Relaxed structures: Os3Mn on amorphous Al2O3

The learned potential PET-MAD made the oxide and the electrode by melting and quenching. DFT then relaxed the atoms toward forces of 0.1 eV/Å.

A periodic stack of oxide and electrode (Al58Mn23O87Os67), relaxed in r2SCAN:
235
Lattice="10.5 0 0 0 10.5 0 0 0 28.4637" pbc="T T T"
O 8.668 2.051 0.249
Al 1.412 2.647 0.336
O 0.661 6.301 0.32
O 6.239 6.334 0.437
O 8.702 7.989 0.532
Al 8.15 9.776 0.524
O 3.071 1.959 0.588
Al 4.543 0.91 0.702
O 8.897 5.445 0.66
Al 4.962 5.334 1.148
O 0.689 0.932 1.229
O 0.051 3.553 1.154
Al 7.305 7.335 1.371
O 2.38 8.805 1.457
O 3.348 5.891 1.556
O 6.705 8.942 1.595
Al 10.352 5.245 1.74
Al 8.989 1.891 1.998
O 8.361 0.201 2.075
O 5.484 0.878 2.225
O 5.626 4.532 2.542
O 7.667 2.963 2.62
Al 0.77 0.6 2.922
Al 6.684 10.135 2.88
O 0.993 5.856 2.983
O 7.217 6.572 2.961
Al 7.541 4.719 3.122
Al 2.105 8.989 3.082
Al 2.696 6.046 3.175
Al 6.193 2.139 3.275
O 9.283 5.062 3.352
O 0.335 9.409 3.425
O 10.238 1.905 3.451
O 2.413 0.209 3.6
O 2.71 7.634 4.009
O 6.996 0.85 4.233
Al 5.045 4.515 4.243
O 3.207 4.687 4.187
O 5.839 8.989 4.169
Al 6.413 7.304 4.333
O 4.951 2.727 4.401
Al 10.483 5.726 4.476
O 6.881 4.365 4.749
O 5.094 6.24 4.838
Al 0.034 2.615 5.094
Al 10.479 9.025 5.123
O 0.68 4.321 5.346
O 0.316 7.274 5.328
Al 2.42 0.467 5.391
O 1.498 1.877 5.641
O 7.459 7.364 5.721
Al 7.729 0.909 5.844
O 8.932 2.316 5.779
Al 2.444 4.395 5.8
Al 2.273 7.747 5.788
Al 5.157 9.61 5.753
O 9.07 9.855 5.767
O 4.131 0.575 5.896
O 1.595 9.425 5.859
Al 4.852 2.227 6.113
Al 7.707 3.596 6.124
O 4.077 8.3 6.31
O 2.748 6.108 6.413
Al 4.491 6.585 6.503
O 6.573 2.261 6.56
Al 7.916 8.826 6.62
O 6.662 10.043 6.584
O 3.787 3.562 6.698
O 8.44 4.885 6.954
Al 7.537 6.281 7.34
O 5.779 5.985 7.48
O 8.161 7.818 7.967
Mn 4.004 3.853 8.662
Os 5.592 5.554 9.546
Mn 7.683 2.551 9.579
Os 8.118 0.191 9.832
Mn 5.05 2.579 9.837
Mn 8.152 7.785 9.818
Os 10.457 1.84 9.928
Os 2.421 2.617 10.009
Os 8.37 5.225 10.037
Mn 2.488 5.614 9.983
Os 10.315 9.58 10.005
Os 2.324 8.126 10.221
Os 0.523 4.459 10.348
Os 10.397 7.012 10.315
Os 4.506 0.358 10.468
Os 4.704 7.475 10.594
Os 1.942 0.28 10.77
Os 6.429 9.206 11.13
Os 3.889 4.206 11.338
Os 6.462 4.042 11.369
Os 6.871 1.497 11.606
Os 8.989 3.236 11.552
Mn 8.844 8.708 11.702
Os 7.209 6.693 11.908
Os 9.457 0.721 11.987
Mn 3.462 1.692 12.247
Os 0.996 2.446 12.242
Mn 3.37 9.202 12.246
Os 9.723 5.614 12.308
Os 2.862 6.633 12.297
Os 0.891 8.448 12.296
Os 5.245 0.175 13.072
Os 5.148 5.37 13.228
Os 1.674 0.171 13.402
Os 5.014 7.876 13.52
Mn 7.202 8.93 13.487
Mn 3.22 3.428 13.619
Os 1.223 4.654 13.59
Mn 9.024 7.515 13.63
Os 5.696 2.727 13.721
Os 7.571 4.677 13.711
Os 7.641 0.866 13.985
Os 9.48 2.853 14.036
Os 9.761 9.745 14.062
Os 1.001 7.082 14.309
Mn 3.174 9.092 14.608
Os 3.697 1.175 14.835
Os 3.318 5.944 14.94
Os 1.287 2.333 15.119
Os 9.641 5.454 15.075
Os 7.346 6.972 15.217
Mn 5.502 9.791 15.315
Os 5.744 4.853 15.638
Mn 9.417 1.032 15.741
Os 7.342 2.795 15.757
Os 7.85 9.598 15.914
Os 1.04 10.13 15.997
Os 3.503 3.519 16.104
Mn 1.36 4.944 16.066
Os 9.814 7.88 16.064
Os 4.952 7.562 16.288
Os 2.022 7.678 16.579
Os 9.805 3.405 16.722
Mn 3.582 9.749 16.806
Mn 7.931 5.124 16.851
Os 5.349 1.453 17.034
Mn 2.654 1.544 17.263
Mn 0.388 1.414 17.633
Os 7.929 1.131 17.733
Os 3.428 5.672 17.66
Mn 10.366 5.787 17.65
Os 7.652 7.64 17.72
Os 5.985 9.625 17.912
Os 9.55 9.681 17.881
Os 1.708 3.807 18.135
Os 6.579 3.453 18.16
Os 5.848 5.891 18.259
Os 3.85 8.146 18.548
Os 4.098 3.054 18.613
Os 1.635 9.582 18.57
Os 3.849 0.303 19.019
Os 1.454 6.96 18.988
Mn 10.09 3.541 19.135
Os 8.421 5.246 19.099
Os 9.605 7.598 19.347
Mn 5.992 1.258 19.527
Os 1.771 1.687 19.53
Mn 9.807 0.994 19.551
Os 7.888 10.064 19.828
Os 8.208 2.642 19.989
Al 6.254 5.578 20.79
O 1.749 6.126 20.858
O 9.423 7.381 21.334
O 5.777 1.811 21.417
O 4.683 4.689 21.441
O 6.443 7.178 21.648
Al 3.148 5.52 21.763
O 7.118 4.414 21.947
Al 0.355 6.501 21.906
O 7.595 9.598 21.895
Al 8.829 3.82 22.234
Al 6.348 0.332 22.29
Al 5.645 3.378 22.291
Al 8.013 7.89 22.266
O 10.189 4.97 22.577
O 3.639 6.996 22.648
Al 5.158 7.833 22.721
O 4.992 9.625 22.86
O 2.291 4.921 23.191
O 0.891 7.41 23.301
O 6.754 1.279 23.713
O 4.037 1.693 23.687
O 8.966 3.158 23.847
O 8.528 7.406 23.914
O 5.53 3.774 24.036
Al 0.743 4.495 23.99
Al 2.405 6.602 24.106
O 5.913 7.124 24.139
Al 4.029 10.44 24.132
Al 8.038 1.976 24.669
O 1.146 2.912 24.737
Al 5.461 5.429 24.65
O 2.339 0.288 24.756
Al 2.693 2.076 24.817
Al 10.145 7.237 24.787
Al 5.379 2.057 24.991
O 0.852 5.881 25.13
O 2.903 8.217 25.086
O 3.84 5.867 25.227
O 0.008 8.981 25.328
Al 7.314 7.43 25.398
O 5.056 0.199 25.534
O 9.356 1.08 25.5
Al 1.684 9.399 25.575
O 7.548 9.224 25.746
O 6.683 5.697 25.92
O 6.883 2.253 25.988
Al 10.451 2.445 26.006
O 3.842 2.648 26.029
Al 9.13 9.886 26.054
Al 4.051 7.328 26.161
O 9.074 7.01 26.372
O 5.565 8.029 26.584
O 9.777 3.815 26.742
Al 5.944 9.75 26.748
O 0.935 1.716 27.29
O 1.786 9.604 27.345
Al 6.388 5.177 27.522
Al 3.872 3.111 27.747
O 3.13 7.212 27.674
Al 7.047 2.033 27.77
O 9.562 10.002 27.784
O 7.01 0.149 27.886
O 7.288 3.844 28.014
O 4.725 4.681 27.986
Al 9.578 6.77 28.034
Al 0.614 0.181 28.11
O 2.28 4.089 28.079
O 5.347 2.139 28.237
O 4.437 9.911 28.24
Al 9.036 3.779 28.286
Al 2.321 5.816 28.442
Al 3.05 8.869 28.376

A periodic stack of oxide and electrode (Al58Mn23O87Os67), relaxed in r2SCAN:
235
Lattice="10.5 0 0 0 10.5 0 0 0 27.9968" pbc="T T T"
O 2.434 2.134 0.192
O 7.178 2.832 0.198
O 6.849 7.867 0.536
O 2.267 10.155 0.498
Al 8.327 1.572 0.711
Al 2.226 8.309 0.701
Al 0.371 10.319 0.837
O 5.183 3.974 1.098
Al 7.016 4.47 1.144
O 4.145 8.435 1.065
O 0.357 3.52 1.161
Al 1.522 4.954 1.258
O 2.359 6.66 1.426
Al 2.563 1.116 1.592
O 0.599 8.617 1.577
O 0.038 5.696 2.079
O 0.966 0.843 2.241
O 8.785 0.9 2.205
O 6.767 5.853 2.32
Al 7.247 7.528 2.31
O 8.091 3.862 2.425
Al 9.825 4.103 2.471
Al 4.267 3.554 2.574
O 2.78 4.541 2.619
O 3.817 1.777 2.705
Al 0.084 7.35 2.689
Al 4.521 8.632 2.807
Al 2.792 6.255 3.089
O 8.85 7.597 3.113
O 6.267 8.807 3.091
Al 10.097 1.175 3.309
O 4.247 7.048 3.611
O 10.204 2.932 3.761
O 3.646 9.807 3.831
O 5.423 3.913 3.905
Al 7.206 4.71 3.912
O 1.43 7.057 3.892
Al 3.998 1.104 4.433
O 10.136 0.019 4.541
O 9.072 5.273 4.535
O 5.949 0.716 4.785
Al 6.5 9.501 4.777
O 6.879 6.33 4.876
Al 8.579 7.038 4.903
O 3.123 2.853 5.018
O 7.68 3.284 5.181
Al 9.435 3.659 5.196
Al 5.195 6.765 5.193
O 7.997 8.839 5.401
Al 4.554 3.834 5.52
O 5.203 8.528 5.565
Al 3.548 9.231 5.646
Al 1.258 6.828 5.681
O 10.136 7.639 5.724
Al 9.682 9.419 5.738
Al 6.807 1.907 5.894
O 1.328 5.104 5.906
O 4.383 5.47 5.949
O 3.507 0.447 6.069
Al 1.718 3.433 6.154
O 2.566 7.929 6.314
O 10.475 2.773 6.353
O 5.284 2.567 6.579
O 8.025 1.113 6.881
O 10.409 10.302 7.119
Al 9.706 1.48 7.426
Al 3.989 1.526 7.49
O 2.654 2.818 7.548
Os 3.71 7.73 8.339
Os 7.623 10.024 8.613
Os 6.163 7.797 8.798
Os 10.302 9.564 9.005
Os 4.934 10.153 9.165
Mn 2.62 3.449 9.329
Mn 1.265 1.157 9.458
Os 2.484 9.653 9.462
Os 10.268 3.104 9.602
Os 3.592 5.797 9.717
Os 6.835 5.786 9.904
Os 8.765 7.823 9.941
Mn 6.485 1.306 10.059
Os 9.073 1.034 10.178
Os 5.037 3.719 10.175
Os 9.246 5.275 10.2
Os 3.741 1.561 10.337
Os 0.871 7.696 10.378
Os 1.402 5.017 10.735
Mn 6.885 9.357 10.657
Os 7.621 3.344 10.772
Mn 4.799 8.149 10.78
Mn 0.632 10.37 11.245
Os 1.475 2.509 11.419
Os 5.16 5.731 11.833
Os 2.834 6.777 11.947
Os 2.775 9.265 11.885
Os 5.113 10.374 11.936
Os 7.065 7.36 12.038
Os 8.994 9.467 12.002
Os 7.486 1.005 12.191
Os 9.637 6.637 12.231
Os 9.953 3.856 12.323
Mn 3.236 4.116 12.407
Os 5.683 3.272 12.565
Mn 10.036 1.341 12.801
Os 3.436 1.646 12.915
Mn 0.732 8.285 12.867
Mn 4.727 8.082 13.112
Os 1.255 5.539 13.596
Os 1.46 0.038 13.715
Os 8.04 2.937 13.729
Mn 1.345 2.8 13.798
Os 6.813 9.479 13.819
Mn 6.344 5.08 14.192
Os 5.808 1.443 14.313
Os 3.892 5.903 14.261
Os 8.253 7.2 14.304
Mn 2.367 7.899 14.389
Os 4.034 10.018 14.391
Os 9.43 5.008 14.525
Os 9.581 9.65 14.486
Os 3.969 3.368 14.76
Os 5.895 7.298 15.171
Os 0.111 7.415 15.388
Os 0.092 1.367 15.507
Mn 2.582 1.476 15.545
Mn 0.967 3.829 15.632
Os 7.954 0.887 15.671
Os 6.624 3.373 15.874
Mn 9.051 3.244 16.128
Mn 3.787 8.122 16.094
Os 2.144 5.92 16.2
Mn 7.915 8.617 16.223
Os 1.352 9.643 16.182
Os 5.799 9.897 16.292
Os 7.677 5.833 16.485
Mn 4.816 1.872 16.599
Os 4.934 5.385 16.666
Mn 3.506 10.355 16.924
Mn 10.166 5.44 16.983
Os 2.971 3.376 17.299
Os 9.637 9.392 17.547
Mn 0.42 3.292 17.738
Os 6.012 7.587 17.722
Os 1.565 1.23 17.799
Os 9.354 1.387 17.811
Os 0.875 7.53 17.844
Os 6.764 0.954 18.096
Os 5.663 3.453 18.258
Os 8.211 3.605 18.326
Os 8.784 7.056 18.373
Os 3.522 7.409 18.355
Mn 4.262 1.494 18.702
Os 1.684 5.163 18.677
Os 4.803 9.653 18.759
Os 2.169 9.533 18.878
Os 7.463 9.194 18.972
Os 4.075 5.169 19.2
Os 9.723 5.096 19.452
Al 3.236 0.841 20.836
O 4.562 2.212 20.779
O 2.001 10.075 20.944
O 7.488 1.361 20.99
O 7.623 9.069 20.961
Al 8.827 2.683 21.183
O 4.667 4.862 21.195
O 10.07 4.041 21.307
O 9.938 1.253 21.361
O 2.215 2.274 21.527
Al 5.849 1.311 21.62
Al 8.58 10.48 21.553
Al 3.639 3.459 21.723
Al 7.416 7.546 21.849
O 4.641 10.456 21.752
Al 0.655 0.1 21.879
O 5.569 7.57 21.961
Al 1.062 3.54 22.053
O 9.979 9.334 22.167
O 2.336 4.742 22.346
O 7.298 5.717 22.267
Al 5.515 5.845 22.329
Al 4.684 8.951 22.625
O 8.379 3.047 23.006
O 6.099 1.917 23.226
O 8.148 0.075 23.266
O 4.006 3.32 23.547
Al 8.245 4.752 23.472
O 8.005 7.903 23.475
O 1.145 0.394 23.596
O 3.247 8.896 23.677
O 0.709 3.19 23.773
Al 3.256 4.877 23.85
Al 9.251 9.171 23.817
O 4.817 5.781 23.997
Al 7.756 1.606 24.064
O 5.627 9.273 24.102
O 9.65 5.372 24.367
Al 1.764 9.45 24.425
Al 0.499 1.683 24.638
Al 5.128 2.385 24.654
O 0.277 8.561 24.728
Al 6.99 8.477 24.827
Al 0.562 4.519 24.921
O 7.338 4.813 25.039
O 9.36 1.293 25.145
O 2.139 5.379 25.109
Al 4.218 9.783 25.125
O 4.084 1.074 25.222
O 6.649 1.563 25.532
O 8.354 9.332 25.521
Al 5.705 5.497 25.621
O 2.588 9.859 25.925
O 1.477 1.931 26.04
O 6.62 7.155 25.962
O 5.107 3.788 26.063
Al 8.818 5.05 26.135
O 10.221 3.963 26.399
Al 0.138 8.041 26.441
Al 9.092 0.177 26.562
O 5.296 9.398 26.597
O 9.383 6.813 26.671
Al 2.925 1.049 26.754
Al 2.665 6.001 26.771
O 4.406 6.48 26.829
Al 6.13 0.485 26.851
O 1.727 7.51 27.068
Al 7.778 7.039 27.321
O 10.249 9.512 27.302
O 4.806 1.348 27.642
Al 0.809 2.851 27.554
Al 5.44 2.982 27.648
O 2.014 4.657 27.614
O 7.661 5.305 27.639
O 7.661 0.268 27.662
Al 5.185 7.955 27.668
O 9.975 1.381 27.853

A periodic stack of oxide and electrode (Al58Mn23O87Os67), relaxed in r2SCAN:
235
Lattice="10.5 0 0 0 10.5 0 0 0 28.3554" pbc="T T T"
O 1.074 0.49 0.108
O 6.624 0.061 0.258
O 6.361 7.434 0.252
O 8.782 1.823 0.385
Al 7.146 5.937 0.638
Al 7.232 8.894 0.595
Al 10.034 7.157 0.81
Al 10.266 1.215 1.022
Al 2.569 1.276 1.167
Al 4.148 6.028 1.256
O 5.769 5.141 1.515
Al 2.474 8.573 1.474
Al 7.603 0.875 1.712
O 8.615 6.38 1.658
O 3.46 2.602 1.804
O 1.024 7.507 1.754
O 2.864 5.208 2.126
O 0.986 1.856 2.166
O 3.865 7.639 2.174
O 2.701 10.218 2.169
O 6.723 2.248 2.307
O 7.379 9.496 2.256
O 9.327 0.601 2.433
Al 6.158 3.8 2.769
Al 1.604 6.025 3.091
Al 3.114 3.559 3.176
Al 8.71 5.941 3.368
Al 0.02 1.248 3.532
O 10.41 5.47 3.456
O 7.545 4.588 3.726
Al 2.709 0.236 3.867
O 4.75 4.092 3.869
Al 7.36 8.973 3.916
Al 4.057 7.829 4.002
O 1.959 4.471 4.243
O 2.139 7.31 4.242
O 8.476 7.52 4.188
O 3.081 1.887 4.323
O 5.899 7.986 4.259
O 0.988 0.024 4.469
O 10.129 2.606 4.537
O 3.734 9.528 4.649
Al 0.307 4.274 4.805
O 7.68 10.345 4.939
Al 4.6 4.89 5.447
O 4.231 6.619 5.403
O 5.71 1.984 5.631
Al 7.665 4.316 5.55
O 9.133 5.374 5.675
Al 4.029 2.125 5.804
Al 5.911 7.216 5.91
Al 8.953 7.174 5.872
Al 7.128 1.11 6.008
O 6.258 5.309 6.027
Al 1.708 7.322 5.961
O 10.482 8.051 6.048
Al 0.592 9.76 6.051
O 8.168 2.692 6.242
Al 9.915 2.325 6.321
O 3.609 3.762 6.403
Al 3.822 9.658 6.448
O 0.601 3.615 6.534
O 7.505 7.712 6.735
O 2.163 8.942 6.651
O 10.22 0.629 6.769
O 3.434 0.827 6.854
O 5.217 8.677 6.874
O 1.933 5.943 6.977
Al 2.091 4.168 7.344
O 7.086 0.212 7.572
Al 6.718 8.976 7.851
Os 2.671 0.999 8.844
Os 9.955 0.686 8.865
Os 2.818 6.182 8.926
Os 2.731 8.776 9.008
Os 7.335 0.768 9.585
Mn 2.151 3.72 9.868
Mn 0.791 2.104 10.018
Os 4.514 2.425 10.078
Mn 0.534 5.23 10.123
Os 4.573 10.18 10.104
Mn 1.025 7.561 10.164
Os 4.573 7.574 10.245
Mn 1.061 10.095 10.241
Os 7.011 8.444 10.343
Os 4.622 4.876 10.371
Os 9.129 7.175 10.834
Os 6.881 2.844 10.892
Os 9.198 9.923 10.865
Mn 9.098 1.898 10.979
Os 8.83 4.601 11.009
Os 6.707 5.973 11.205
Os 2.762 1.037 11.403
Os 2.62 6.138 11.396
Mn 2.867 8.835 11.447
Mn 6.724 10.361 11.751
Mn 3.182 3.602 11.862
Os 0.591 3.294 12.108
Mn 0.354 0.647 12.319
Os 0.465 8.578 12.306
Os 0.32 5.88 12.451
Mn 5.882 8.147 12.539
Os 5.021 2.221 12.584
Os 4.59 10.164 12.674
Os 4.607 6.188 12.945
Os 8.454 0.699 13.086
Os 8.467 3.241 13.077
Mn 8.388 5.994 13.079
Os 8.3 8.463 13.159
Os 2.227 9.983 13.712
Os 2.337 2.086 13.778
Os 6.426 4.468 13.782
Os 2.313 4.809 13.841
Mn 2.175 7.24 13.784
Mn 6.59 1.971 14.438
Os 10.276 2.029 14.523
Os 6.502 9.816 14.503
Os 10.23 9.885 14.496
Os 10.235 4.584 14.572
Os 10.252 7.303 14.57
Os 6.51 7.084 14.711
Os 4.171 8.542 14.667
Os 4.338 3.496 14.859
Os 4.351 0.877 14.967
Os 3.957 6.16 15.52
Mn 8.378 8.607 15.675
Os 8.354 0.699 15.793
Os 8.162 3.302 15.78
Os 8.475 5.885 15.798
Os 1.691 8.557 15.914
Os 1.645 0.714 15.956
Os 1.607 3.335 16.049
Os 1.514 5.941 16.01
Os 6.119 4.993 16.399
Os 6.196 1.643 16.955
Mn 10.248 1.99 17.116
Os 10.116 9.884 17.095
Mn 3.879 0.422 17.17
Os 10.09 7.234 17.245
Mn 10.177 4.54 17.262
Os 6.402 7.493 17.292
Os 4.129 8.397 17.27
Os 4.058 3.364 17.361
Mn 8.218 0.635 18.235
Os 2.07 1.936 18.184
Os 4.272 5.803 18.162
Os 2.031 7.249 18.199
Mn 1.901 9.963 18.201
Os 1.942 4.639 18.256
Os 5.871 9.966 18.315
Os 8.252 3.061 18.378
Os 8.102 5.79 18.366
Os 8.194 8.79 18.468
Os 6.03 3.755 18.904
Os 4.645 1.582 19.106
Mn 0.012 0.693 19.179
Os 0.05 3.215 19.306
Os 0.201 8.625 19.296
Os 10.465 5.894 19.364
Mn 3.458 9.76 19.4
Mn 6.286 5.888 19.672
Al 8.66 9.761 20.825
Al 8.592 2.026 21.026
O 9.972 0.579 21.115
O 9.849 6.038 21.335
O 0.45 8.742 21.294
O 2.932 9.708 21.261
O 7.028 5.992 21.435
O 7.546 0.525 21.484
O 5.005 1.352 21.458
O 3.627 6.517 21.547
O 9.864 3.316 21.593
O 7.48 3.326 21.74
O 5.527 8.725 21.722
O 1.729 1.687 21.791
Al 5.718 3.084 21.803
Al 8.519 4.834 21.807
Al 1.187 10.353 21.753
Al 3.716 8.22 21.893
O 3.908 3.587 21.954
Al 3.423 1.856 22.129
O 8.409 8.427 22.123
Al 5.982 10.457 22.071
Al 6.833 7.58 22.171
Al 10.005 7.599 22.174
Al 3.228 5.138 22.51
Al 0.799 3.008 22.56
O 1.474 4.685 22.892
O 1.153 10.031 23.511
O 5.714 2.781 23.644
O 8.887 5.413 23.554
O 3.356 8.09 23.63
O 0.46 7.333 23.664
O 3.403 1.258 23.786
O 5.844 10.409 23.819
Al 0.222 5.603 23.891
O 6.419 7.205 23.863
O 4.177 5.372 24.081
O 0.683 2.408 24.19
Al 4.625 7.085 24.406
Al 1.862 0.787 24.585
Al 4.991 1.4 24.639
Al 1.697 8.487 24.584
Al 7.625 6.099 24.728
Al 5.243 4.064 24.812
O 6.563 4.962 25.389
Al 6.07 9.488 25.405
O 0.451 5.042 25.524
O 2.471 9.821 25.595
O 4.305 2.862 25.696
Al 0.657 3.16 25.857
O 2.281 7.099 25.866
O 4.906 8.083 25.874
O 7.653 9.159 25.923
O 8.784 6.668 25.962
O 5.339 0.422 26.114
O 1.666 1.617 26.207
O 0.187 9.025 26.255
Al 9.066 8.411 26.519
O 9.55 3.381 26.631
Al 9.501 5.229 26.837
Al 3.086 2.518 26.887
O 2.036 3.937 27.005
Al 1.817 5.721 26.986
Al 3.513 7.811 26.963
Al 1.489 9.957 27.069
O 6.48 2.584 27.423
Al 5.565 1.164 27.703
Al 8.09 3.045 27.667
O 0.227 6.066 27.894
O 3.742 1.342 28.031
O 8.093 4.844 27.973
O 3.431 6.3 27.967
O 2.64 8.886 28.081
O 8.972 8.401 28.352

A periodic stack of oxide and electrode (Al58Mn23O87Os67), relaxed in r2SCAN:
235
Lattice="10.5 0 0 0 10.5 0 0 0 28.1854" pbc="T T T"
O 8.88 5.662 0.066
O 8.259 0.159 0.365
Al 4.9 4.953 0.546
O 8.104 2.762 0.587
O 5.343 3.181 0.746
Al 7.647 6.85 0.721
O 5.881 6.347 0.833
O 3.177 5.116 1.04
O 4.575 0.534 1.112
O 3.766 8.319 1.184
Al 2.136 7.381 1.319
Al 2.914 9.976 1.318
O 0.653 6.205 1.376
Al 0.741 1.909 1.514
O 7.015 8.353 1.718
Al 6.885 2.99 1.766
Al 8.507 0.537 2.043
O 1.609 3.32 1.954
Al 5.314 7.835 2.03
O 1.469 8.934 2.018
O 2.157 0.927 2.082
O 8.43 6.498 2.381
O 6.947 1.302 2.548
O 9.873 1.591 2.594
Al 2.169 4.897 2.606
Al 5.359 0.553 2.708
O 9.242 9.577 2.722
Al 10.098 6.077 2.82
O 6.71 4.28 2.859
O 2.602 6.636 2.939
Al 8.222 8.185 3.037
Al 2.747 2.282 3.216
O 5.267 9.386 3.224
Al 0.429 9.021 3.481
O 3.351 3.951 3.613
O 5.216 6.787 3.554
O 4.344 1.501 3.793
O 0.613 4.993 3.779
O 9.956 7.528 3.923
Al 6.459 5.531 4.017
Al 10.357 1.313 4.279
O 1.457 2.074 4.451
Al 3.391 7.081 4.462
O 7.5 8.218 4.693
O 0.375 10.207 4.758
Al 5.858 8.94 4.856
O 1.932 8.243 4.955
O 8.852 1.074 5.2
O 7.876 5.665 5.215
Al 3.925 4.306 5.259
O 5.58 4.804 5.413
Al 1.067 5.041 5.515
O 2.806 5.676 5.507
Al 8.917 7.143 5.516
O 6.02 0.036 5.642
Al 4.767 1.458 5.613
O 4.367 8.257 5.551
O 3.235 0.468 6.117
O 6.363 2.426 6.087
O 3.646 2.822 6.111
Al 3.009 9.26 6.093
Al 2.035 1.958 6.163
O 0.032 6.293 6.183
Al 7.42 1.028 6.266
Al 7.072 4.142 6.269
Al 0.811 7.85 6.381
Al 9.786 10.428 6.419
O 1.099 3.617 6.54
O 9.702 8.601 6.452
O 8.772 3.548 6.808
O 0.498 1.232 6.899
O 2.007 8.628 7.403
Al 10.3 2.839 7.504
O 8.415 0.331 7.556
Os 8.098 4.259 8.629
Mn 2.181 8.598 9.259
Os 6.069 3.113 9.43
Os 2.281 6.077 9.61
Os 7.415 6.259 9.842
Os 4.857 6.734 9.76
Os 9.307 8.132 9.795
Os 8.636 0.137 9.917
Os 9.585 2.496 9.901
Os 6.697 8.767 9.897
Os 5.919 0.729 10.15
Os 1.491 3.387 10.137
Os 3.904 4.09 10.093
Os 10.11 5.451 10.147
Os 0.676 10.216 10.126
Os 4.175 9.302 10.16
Os 3.309 1.479 10.552
Mn 0.845 7.653 10.921
Os 7.763 4.023 11.204
Mn 5.682 5.364 11.492
Os 3.394 7.238 11.796
Mn 8.337 7.926 11.784
Os 0.966 1.611 11.94
Os 5.494 2.581 11.888
Mn 10.167 3.746 11.901
Os 1.623 5.382 11.87
Mn 5.726 7.896 11.95
Os 2.231 9.547 12.006
Os 7.223 10.048 12.067
Os 8.248 1.878 12.337
Os 4.651 0.042 12.37
Os 9.824 10.148 12.411
Mn 7.479 6.074 12.61
Os 3.8 4.417 12.697
Os 9.919 6.242 12.748
Os 3.154 2.03 13.097
Os 1.297 7.855 13.636
Mn 6.637 3.766 13.732
Os 1.355 3.901 13.938
Os 8.966 4.174 13.896
Os 5.253 6.105 13.965
Mn 9.38 8.192 14.048
Os 4.122 8.551 13.995
Os 6.324 1.307 14.073
Os 10.058 1.778 14.148
Os 6.869 8.244 14.059
Os 1.443 0.005 14.257
Mn 2.733 6.036 14.286
Os 8.34 10.333 14.843
Mn 7.827 6.143 14.88
Os 3.86 0.631 15.07
Os 3.971 3.491 15.205
Mn 10.325 6.091 15.361
Mn 1.797 2.118 15.631
Os 5.91 9.895 15.828
Os 8.034 2.499 15.881
Os 10.306 3.652 16.038
Os 6.24 4.715 15.955
Os 0.354 8.815 15.958
Mn 2.063 7.149 16.167
Mn 5.979 7.428 16.279
Os 10.237 0.754 16.443
Os 2.122 4.615 16.435
Os 8.499 7.937 16.378
Mn 3.558 8.864 16.377
Os 5.669 1.965 16.504
Mn 4.187 6.173 16.461
Mn 2.117 0.072 16.803
Os 8.513 5.194 17.247
Os 7.838 0.097 17.403
Mn 3.501 1.836 17.388
Mn 4.398 4.19 17.727
Os 0.157 6.798 17.737
Mn 1.168 2.146 17.941
Os 6.158 5.961 18.238
Os 9.252 2.374 18.255
Os 6.85 3.408 18.251
Os 4.444 8.003 18.295
Os 5.339 0.04 18.372
Os 2.581 6.166 18.402
Os 6.94 8.416 18.431
Os 1.888 8.721 18.353
Os 0.349 4.443 18.487
Os 9.675 9.063 18.528
Os 2.689 3.517 19.111
Mn 8.517 6.711 19.072
Os 2.538 0.601 19.179
Mn 10.451 0.578 19.31
Os 4.796 2.204 19.466
Os 7.226 1.397 19.627
O 9.149 6.385 20.765
Al 9.755 8.101 21.037
O 10.457 0.617 21.22
O 2.79 0.383 21.325
O 7.759 1.812 21.621
O 0.982 8.319 21.68
Al 1.285 10.075 21.709
Al 3.675 1.854 21.875
Al 9.267 5.057 21.942
Al 9.462 1.753 22.068
O 10.125 3.424 22.085
O 7.527 4.561 22.131
O 5.045 3.083 22.179
O 8.755 8.736 22.275
Al 6.758 3.031 22.48
O 2.629 3.231 22.543
O 0.754 5.775 22.466
O 6.16 7.405 22.563
Al 1.147 4.074 22.794
Al 1.947 7.169 22.802
O 3.338 5.89 23.001
O 3.429 8.335 23.017
Al 4.093 4.268 23.153
Al 7.334 8.635 23.227
Al 7.189 6.029 23.339
O 8.977 5.817 23.534
Al 4.66 7.045 23.507
O 1.474 10.364 23.483
O 4.072 0.957 23.591
O 9.425 1.136 23.801
O 5.644 5.217 23.782
Al 3.203 9.915 23.753
O 6.803 10.108 23.91
O 6.683 2.29 24.194
Al 10.488 6.031 24.415
Al 7.756 0.879 24.509
O 0.751 4.35 24.495
O 1.195 7.387 24.539
O 7.442 7.481 24.618
Al 0.372 0.523 24.67
Al 4.97 1.956 24.772
O 4.262 3.568 24.839
O 4.868 6.925 25.367
O 3.179 9.312 25.441
O 1.038 1.894 25.619
Al 5.133 5.085 25.582
Al 0.345 3.512 25.954
Al 1.602 8.421 25.994
O 9.849 5.918 26.065
Al 6.5 7.433 26.091
O 0.652 9.964 26.075
O 8.113 0.597 26.226
O 6.791 5.406 26.315
O 4.826 1.182 26.438
O 9.137 3.266 26.403
Al 8.451 4.936 26.698
Al 4.259 9.941 26.675
O 5.825 9.174 26.774
Al 1.508 0.922 27.078
O 4.218 4.745 27.088
O 1.06 4.483 27.292
Al 7.502 9.681 27.31
O 7.777 7.904 27.379
O 1.442 7.426 27.511
Al 8.81 1.735 27.562
O 2.774 2.368 27.733
Al 0.163 6.064 27.741
O 2.748 10.255 27.718
Al 2.667 4.137 27.806
O 0.137 1.478 28.101
Al 4.434 1.863 28.101
